Relaxed structures: W on In2AsP(110)

The contact is strained to fit the semiconductor's face, in one or more orientations, and the learned potential PET-MAD chose the terminations. DFT then relaxed each cell, with the semiconductor's middle held.

A periodic cell with two interfaces (As17In34P22W64), relaxed in r2SCAN:
137
Lattice="0 6.001 0 -12.7437 0 0 -3.2432 1.3885 37.6246" pbc="T T T"
In -12.744 0.047 1.062
In -8.496 0.047 1.062
In -4.248 0.047 1.062
P -10.62 1.5 1.062
P -6.372 1.5 1.062
P -2.124 1.5 1.062
In -10.62 2.953 3.185
In -6.372 2.953 3.185
In -2.124 2.953 3.185
As -12.744 4.501 3.185
As -8.496 4.501 3.185
As -4.248 4.501 3.185
P -10.62 1.5 5.309
P -6.372 1.5 5.309
P -2.124 1.5 5.309
In -12.744 6.048 5.309
In -8.496 6.048 5.309
In -4.248 6.048 5.309
In -10.654 2.974 7.407
In -6.33 2.982 7.407
As -12.765 4.522 7.439
As -4.214 4.529 7.446
In -2.117 2.905 7.471
As -8.495 4.503 7.473
P -10.708 1.467 9.507
P -6.289 1.478 9.509
In -8.496 6.153 9.548
In -12.934 6.036 9.619
In -4.043 6.049 9.637
P -2.098 1.722 9.718
In -10.792 3.198 11.376
In -6.312 3.211 11.38
As -8.552 4.561 11.81
In -13.403 4.397 11.978
In -3.715 4.402 12.008
As -3.758 1.304 12.753
P -13.353 1.315 13.112
P -10.173 1.27 13.197
P -6.901 1.279 13.21
W -11.791 2.917 14.132
W -8.543 2.904 14.12
W -2.19 2.909 14.148
W -5.289 2.927 14.153
W -8.54 5.737 14.155
W -11.761 5.787 14.24
W -5.329 5.775 14.249
W -2.19 5.775 14.259
W -3.769 1.341 15.741
W -13.329 1.336 15.765
W -10.131 1.339 15.758
W -6.956 1.341 15.767
W -13.329 4.33 15.839
W -10.136 4.327 15.788
W -6.96 4.329 15.796
W -3.769 4.336 15.851
W -11.731 2.841 17.394
W -8.542 2.839 17.395
W -5.359 2.836 17.407
W -2.177 2.837 17.405
W -11.73 5.841 17.409
W -8.544 5.837 17.393
W -5.364 5.843 17.416
W -2.178 5.846 17.424
W -13.324 1.343 19.002
W -10.134 1.343 18.995
W -6.953 1.341 19.012
W -3.775 1.341 19.014
W -13.328 4.341 19.022
W -10.133 4.339 19.014
W -6.953 4.341 19.019
W -3.772 4.342 19.034
W -11.728 2.847 20.63
W -8.535 2.843 20.642
W -2.183 2.844 20.641
W -11.732 5.849 20.621
W -8.54 5.844 20.627
W -5.363 5.842 20.641
W -2.181 5.846 20.637
W -5.362 2.839 20.659
W -13.333 1.353 22.217
W -10.128 1.353 22.214
W -13.332 4.344 22.234
W -10.131 4.345 22.234
W -6.947 1.337 22.266
W -3.775 1.336 22.268
W -6.948 4.342 22.265
W -3.774 4.341 22.269
W -8.551 5.833 23.85
W -11.733 5.856 23.775
W -8.53 2.849 23.874
W -5.361 2.837 23.93
W -2.191 2.847 23.872
W -11.728 2.868 23.851
W -5.359 5.831 23.887
W -2.167 5.833 23.852
W -13.276 1.335 25.385
W -10.189 1.333 25.385
W -7.028 1.22 25.519
W -3.693 1.217 25.522
W -13.254 4.396 25.491
W -10.213 4.401 25.502
W -3.721 4.392 25.547
W -6.993 4.395 25.55
P -5.359 2.725 26.448
P -14.849 2.789 26.491
P -8.613 2.796 26.489
P -11.734 2.841 26.646
As -11.748 5.944 26.96
As -7.406 6.037 27.843
As -3.31 6.035 27.847
In -13.879 4.491 28.348
In -9.588 4.501 28.347
In -5.359 4.529 28.422
In -11.732 1.187 29.88
In -7.488 1.428 30.172
In -3.237 1.427 30.173
P -13.821 2.808 30.248
P -9.647 2.811 30.246
P -5.363 2.847 30.269
In -13.863 4.341 32.315
In -9.615 4.341 32.315
In -5.367 4.341 32.315
As -11.739 5.89 32.315
As -7.491 5.89 32.315
As -3.243 5.89 32.315
In -11.739 1.436 34.439
In -7.491 1.436 34.439
In -3.243 1.436 34.439
P -13.863 2.889 34.439
P -9.615 2.889 34.439
P -5.367 2.889 34.439
In -13.863 4.341 36.563
In -9.615 4.341 36.563
In -5.367 4.341 36.563
As -11.739 5.89 36.563
As -7.491 5.89 36.563
As -3.243 5.89 36.563

A periodic cell with two interfaces (As27In52P29W84), relaxed in r2SCAN:
192
Lattice="8.4958 6.001 0 -8.4958 6.001 0 -2.7666 -0.1415 41.3156" pbc="T T T"
In 0 0.047 1.062
P -2.124 1.5 1.062
In -4.248 6.048 1.062
In 0 6.048 1.062
In 4.248 6.048 1.062
P -6.372 7.501 1.062
P -2.124 7.501 1.062
P 2.124 7.501 1.062
In -2.124 2.953 3.186
In 2.124 2.953 3.186
As -4.248 4.501 3.186
As 0 4.501 3.186
As 4.248 4.501 3.186
In -2.124 8.954 3.186
In 2.124 8.954 3.186
As 0 10.502 3.186
P -2.124 1.5 5.309
In -8.496 6.048 5.309
In -4.248 6.048 5.309
In 0 6.048 5.309
In 4.248 6.048 5.309
P -6.372 7.501 5.309
P -2.124 7.501 5.309
P 2.124 7.501 5.309
In 2.112 2.952 7.448
As -4.222 4.51 7.435
As -0.025 4.483 7.407
As 4.244 4.478 7.408
In 2.154 8.963 7.434
As 0.002 10.465 7.401
In -2.132 2.912 7.472
In -2.135 8.94 7.458
In -0.052 6.147 9.428
In -8.475 6.004 9.506
In -4.195 6.119 9.516
P 2.149 7.435 9.51
P -2.118 1.412 9.596
In 4.246 5.965 9.558
P -6.38 7.454 9.56
P -2.129 7.614 9.678
As -0.033 4.509 11.423
As -4.219 4.353 11.451
In 2.133 8.842 11.636
As 0.067 10.435 11.595
In -2.055 2.9 11.708
In 2.022 2.909 11.671
As 4.178 4.412 11.665
In -2.108 8.896 12.053
In -7.628 5.414 13.839
In 0.293 5.428 13.8
In -4.245 5.169 13.853
In 3.327 5.559 13.861
P 1.408 2.415 14.3
P -1.919 2.849 14.349
As 6.337 5.337 14.278
P -1.052 7.745 14.278
P -4.107 8.044 14.345
P 2.286 8.579 14.319
W -0.056 3.458 16.027
W 2.993 3.054 16.102
W -6.088 4.398 16.113
W 0.544 8.258 16.083
W -2.468 8.665 16.092
W -1.885 1.294 16.2
W -3.049 3.932 16.197
W 1.777 5.643 16.194
W -1.275 6.087 16.169
W -4.281 6.467 16.243
W -7.329 6.87 16.212
W 3.58 7.773 16.197
W -0.634 10.824 16.238
W 4.783 5.263 16.253
W 1.454 3.289 18.344
W -1.569 3.714 18.349
W 0.25 5.868 18.331
W 2.096 8.005 18.346
W -0.338 1.157 18.374
W -3.367 1.564 18.394
W -4.599 4.141 18.366
W -7.616 4.549 18.372
W 3.274 5.422 18.391
W -2.764 6.311 18.369
W -5.804 6.736 18.382
W -0.951 8.432 18.356
W -3.994 8.864 18.363
W -2.166 10.99 18.394
W -1.864 1.358 20.587
W 2.989 3.077 20.585
W -0.037 3.508 20.577
W -3.068 3.933 20.582
W -6.107 4.351 20.583
W 4.805 5.211 20.606
W 1.767 5.648 20.587
W -1.257 6.065 20.589
W -4.292 6.495 20.591
W -7.326 6.928 20.586
W 3.593 7.784 20.587
W 0.559 8.203 20.579
W -2.474 8.64 20.581
W -0.642 10.788 20.594
W -0.346 1.141 22.814
W -3.386 1.572 22.815
W 1.478 3.295 22.812
W -1.554 3.713 22.813
W -4.589 4.135 22.809
W -7.619 4.568 22.795
W 3.284 5.432 22.808
W 0.256 5.849 22.809
W -2.772 6.281 22.803
W -5.809 6.715 22.808
W 2.073 7.991 22.816
W -0.954 8.426 22.81
W -3.99 8.856 22.814
W -2.17 10.996 22.791
W -1.846 1.34 25.022
W -3.081 3.925 25.033
W -6.09 4.339 25.009
W 4.79 5.209 24.997
W -1.251 6.091 25.028
W -4.286 6.519 25.017
W -7.319 6.939 25.025
W 3.615 7.79 25.048
W 0.567 8.213 25.039
W -2.476 8.649 25.034
W -0.647 10.765 24.992
W -0.052 3.487 25.052
W 1.763 5.652 25.063
W -5.524 9.078 25.054
W -7.608 4.599 27.141
W -2.201 11.033 27.141
W -0.366 1.031 27.221
W -3.403 1.555 27.219
W -1.544 3.716 27.185
W 3.299 5.423 27.191
W 0.244 5.861 27.232
W -2.766 6.246 27.158
W -5.816 6.668 27.186
W 1.461 3.25 27.347
W -4.581 4.187 27.284
W 2.072 8.025 27.314
W -0.938 8.462 27.298
W -3.994 8.846 27.283
P -0.671 10.745 28.953
P -4.708 2.411 29.093
P 0.475 7.513 29.12
P -5.579 8.236 29.105
As -0.469 2.577 29.184
As -2.617 7.837 29.2
In -2.729 4.917 29.545
In 4.875 5.496 29.534
In 1.83 5.214 29.587
In -6.189 5.284 29.554
In -0.601 8.861 31.315
As -2.831 10.354 31.749
In -4.88 2.705 31.773
As -6.917 4.339 31.825
In -4.954 8.796 31.755
In -0.576 2.818 31.893
As -2.756 4.237 31.993
As 1.481 4.385 31.997
P -0.644 7.524 33.741
P -0.63 1.274 33.914
In -6.963 5.907 33.913
In 5.711 5.862 33.876
In -2.69 6.001 33.935
P -4.869 7.346 33.875
P 3.617 7.321 33.917
In 1.417 6.038 33.988
In -4.891 2.811 36.006
In -0.643 2.811 36.006
As -7.015 4.36 36.006
As -2.767 4.36 36.006
As 1.481 4.36 36.006
In -4.891 8.812 36.006
In -0.643 8.812 36.006
As -2.767 10.361 36.006
P -0.643 1.359 38.13
In -7.015 5.907 38.13
In -2.767 5.907 38.13
In 1.481 5.907 38.13
In 5.729 5.907 38.13
P -4.891 7.36 38.13
P -0.643 7.36 38.13
P 3.605 7.36 38.13
In -4.891 2.811 40.254
In -0.643 2.811 40.254
As -7.015 4.36 40.254
As -2.767 4.36 40.254
As 1.481 4.36 40.254
In -4.891 8.812 40.254
In -0.643 8.812 40.254
As -2.767 10.361 40.254
